Relaxed structures: Fm-3m Ag(100) on Pnnm OsP2(101)

4 cells of Ag(100) on 1 of OsP2(101), with [01-1] along [10-1]; the film is strained by +2.1% and +1.7% in the plane and −2.7% along its normal. The learned potential PET-MAD placed the film on the substrate, for up to three pairs of terminations. DFT then relaxed up to 6 Å on each side of the interface, with the rest of the substrate held and the rest of the film rigid, and the same atoms of each slab alone.

The interface (Ag24Os18P36), relaxed in r2SCAN+rVV10:
78
Lattice="5.8719 0 0 0 5.8946 0 0 0 46.08" pbc="T T F"
P 5.146 3.721 6.597
P 2.208 5.129 6.592
Os 2.994 3.022 7.001
Os 0.06 5.828 7.003
P 3.725 0.76 7.108
P 0.787 2.197 7.107
P 3.655 3.693 9.029
P 0.72 5.153 9.029
Os 4.367 0.008 9.448
Os 1.428 2.942 9.446
P 2.166 0.752 9.839
P 5.098 2.198 9.84
P 2.19 3.696 11.538
P 5.126 5.146 11.538
Os 2.907 0 11.951
Os 5.843 2.947 11.951
P 0.689 0.748 12.364
P 3.625 2.199 12.364
P 0.727 3.696 14.078
P 3.663 5.146 14.078
Os 1.444 0 14.491
Os 4.38 2.947 14.491
P 5.098 0.748 14.904
P 2.162 2.199 14.904
P 5.136 3.696 16.618
P 2.2 5.146 16.618
Os 5.853 0 17.031
Os 2.917 2.947 17.031
P 3.634 0.748 17.444
P 0.698 2.199 17.444
P 3.672 3.696 19.157
P 0.736 5.146 19.157
Os 4.39 0 19.571
Os 1.454 2.947 19.571
P 2.171 0.748 19.984
P 5.107 2.199 19.984
P 2.209 3.696 21.697
P 5.145 5.146 21.697
Os 2.926 0 22.111
Os 5.862 2.947 22.111
P 0.708 0.748 22.524
P 3.644 2.199 22.524
P 0.739 3.699 24.239
P 3.675 5.142 24.239
Os 4.405 2.953 24.647
Os 1.469 5.888 24.646
P 5.121 0.754 25.036
P 2.184 2.192 25.035
P 5.028 3.734 26.9
P 2.092 5.106 26.9
Os 5.776 0.058 27.129
Os 2.839 2.888 27.129
P 3.607 0.742 27.481
P 0.671 2.204 27.482
Ag 1.539 0.002 29.575
Ag 4.473 2.983 29.574
Ag 1.565 3.006 29.693
Ag 4.504 5.874 29.699
Ag 0.095 1.504 31.616
Ag 3.031 1.483 31.615
Ag 0.091 4.434 31.627
Ag 3.026 4.444 31.627
Ag 1.564 0.022 33.595
Ag 4.505 0.021 33.604
Ag 1.569 2.964 33.606
Ag 4.5 2.964 33.595
Ag 0.1 1.493 35.578
Ag 3.036 1.493 35.578
Ag 0.1 4.44 35.578
Ag 3.036 4.44 35.578
Ag 1.565 0.017 37.575
Ag 4.501 0.017 37.575
Ag 1.565 2.965 37.575
Ag 4.501 2.965 37.575
Ag 0.096 1.493 39.523
Ag 3.032 1.493 39.523
Ag 0.096 4.44 39.523
Ag 3.032 4.44 39.523

The strained slab of Fm-3m Ag(100) alone (Ag24), relaxed in r2SCAN+rVV10:
24
Lattice="5.8719 0 0 0 5.8946 0 0 0 23.04" pbc="T T F"
Ag 1.627 0.017 6.581
Ag 4.563 0.017 6.581
Ag 1.627 2.965 6.581
Ag 4.563 2.965 6.581
Ag 0.161 1.489 8.53
Ag 3.096 1.489 8.53
Ag 0.161 4.437 8.53
Ag 3.096 4.437 8.53
Ag 1.629 0.015 10.527
Ag 4.565 0.015 10.527
Ag 1.629 2.963 10.527
Ag 4.565 2.963 10.527
Ag 0.163 1.489 12.513
Ag 3.099 1.489 12.513
Ag 0.163 4.437 12.513
Ag 3.099 4.437 12.513
Ag 1.628 0.014 14.511
Ag 4.564 0.014 14.511
Ag 1.628 2.961 14.511
Ag 4.564 2.961 14.511
Ag 0.159 1.49 16.459
Ag 3.095 1.49 16.459
Ag 0.159 4.437 16.459
Ag 3.095 4.437 16.459
